Relaxed structures: In0.125Ga0.875N/Al0.6875Ga0.3125N on GaN(10−10)

Each layer is strained to the substrate's lattice, and an alloy is one quasirandom cell.

A superlattice of the two layers (Al22Ga38In4N64), relaxed in r2SCAN:
128
Lattice="10.362 0 0 0 6.364 0 0 0 21.979" pbc="T T T"
N 0.62 1.711 0.815
Ga 3.926 1.622 0.886
N 5.884 1.601 0.915
Ga 9.045 1.617 0.94
N 0.595 4.655 0.866
Ga 3.937 4.741 0.901
Ga 9.027 4.749 0.947
N 5.894 4.764 0.921
N 3.365 0.001 1.72
In 1.26 0.007 1.851
Ga 6.527 0.004 1.86
N 8.49 0.005 1.9
Ga 1.297 3.177 1.868
N 3.268 3.181 1.893
Ga 6.476 3.179 1.899
N 8.419 3.178 1.922
In 3.927 0 3.737
N 6.036 0 3.743
N 0.668 3.179 3.733
Ga 9.049 0.001 3.784
Ga 3.877 3.182 3.77
N 5.838 3.182 3.757
Ga 9.083 3.181 3.756
N 0.633 0.001 3.856
Ga 1.27 1.601 4.724
Ga 6.525 1.609 4.703
N 8.457 1.609 4.713
Ga 1.27 4.762 4.72
Ga 6.524 4.755 4.703
N 8.458 4.755 4.712
N 3.206 1.677 4.769
N 3.207 4.686 4.77
N 0.608 1.494 6.526
N 0.61 4.87 6.525
Ga 3.93 1.585 6.56
N 5.883 1.587 6.556
Ga 9.05 1.57 6.568
Ga 3.929 4.779 6.564
N 5.883 4.777 6.557
Ga 9.05 4.794 6.568
N 3.374 3.18 7.436
Ga 1.305 0.001 7.512
N 3.273 0.003 7.529
Ga 6.478 0.001 7.524
N 8.416 0 7.529
Ga 6.527 3.182 7.503
N 8.486 3.182 7.519
In 1.273 3.181 7.559
N 0.662 0.005 9.372
Ga 3.876 0.005 9.406
N 5.838 0.001 9.38
Ga 9.077 0.003 9.365
In 3.932 3.174 9.444
N 6.041 3.181 9.387
Ga 9.039 3.179 9.41
N 0.626 3.176 9.57
N 8.451 1.57 10.327
Ga 6.519 4.797 10.34
N 8.462 4.794 10.32
Ga 1.274 1.554 10.402
Ga 6.507 1.567 10.351
Ga 1.258 4.808 10.388
N 3.194 4.878 10.406
N 3.218 1.481 10.46
Al 3.861 1.569 12.215
N 5.792 1.591 12.2
Ga 9.057 1.589 12.173
N 0.673 4.788 12.245
Ga 3.868 4.794 12.209
N 5.851 4.773 12.195
Ga 9.056 4.775 12.172
N 0.667 1.577 12.256
N 8.335 0.002 13.037
N 3.216 0.034 13.122
Al 6.43 0.004 13.068
N 3.21 3.147 13.077
Al 1.282 3.184 13.077
Al 6.44 3.177 13.063
N 8.359 3.181 13.075
Al 1.298 6.363 13.096
N 0.602 3.224 14.849
Al 9.028 3.188 14.846
Al 3.874 3.188 14.855
N 5.8 3.184 14.861
N 0.656 6.323 14.863
Al 3.877 6.357 14.878
N 5.808 6.362 14.87
Ga 9.034 6.359 14.852
Ga 1.287 1.596 15.728
N 3.272 1.596 15.696
Al 6.438 1.595 15.734
N 8.368 1.627 15.704
N 8.351 4.737 15.711
Al 1.29 4.767 15.74
N 3.233 4.768 15.733
Al 6.427 4.769 15.743
Ga 3.881 1.588 17.544
N 5.868 1.588 17.548
Ga 9.039 1.591 17.539
N 0.687 4.776 17.535
Al 3.863 4.775 17.53
N 5.798 4.776 17.545
Ga 9.05 4.773 17.534
N 0.673 1.588 17.574
Al 1.296 3.187 18.39
N 3.222 3.22 18.413
Al 6.432 3.189 18.422
N 8.341 3.188 18.413
N 3.211 6.325 18.43
Al 1.282 6.36 18.42
Al 6.441 6.357 18.429
N 8.365 6.359 18.456
N 0.66 3.148 20.147
N 0.609 0.037 20.198
Al 3.875 0 20.207
N 5.802 0.002 20.229
Al 9.038 0.003 20.226
Al 3.879 3.181 20.186
N 5.809 3.18 20.224
Ga 9.046 3.18 20.22
Al 1.285 1.611 21.05
N 3.22 1.603 21.028
N 3.277 4.76 21.041
Al 6.453 1.592 21.09
N 8.361 1.556 21.088
Ga 1.29 4.755 21.055
Al 6.451 4.773 21.091
N 8.367 4.808 21.087
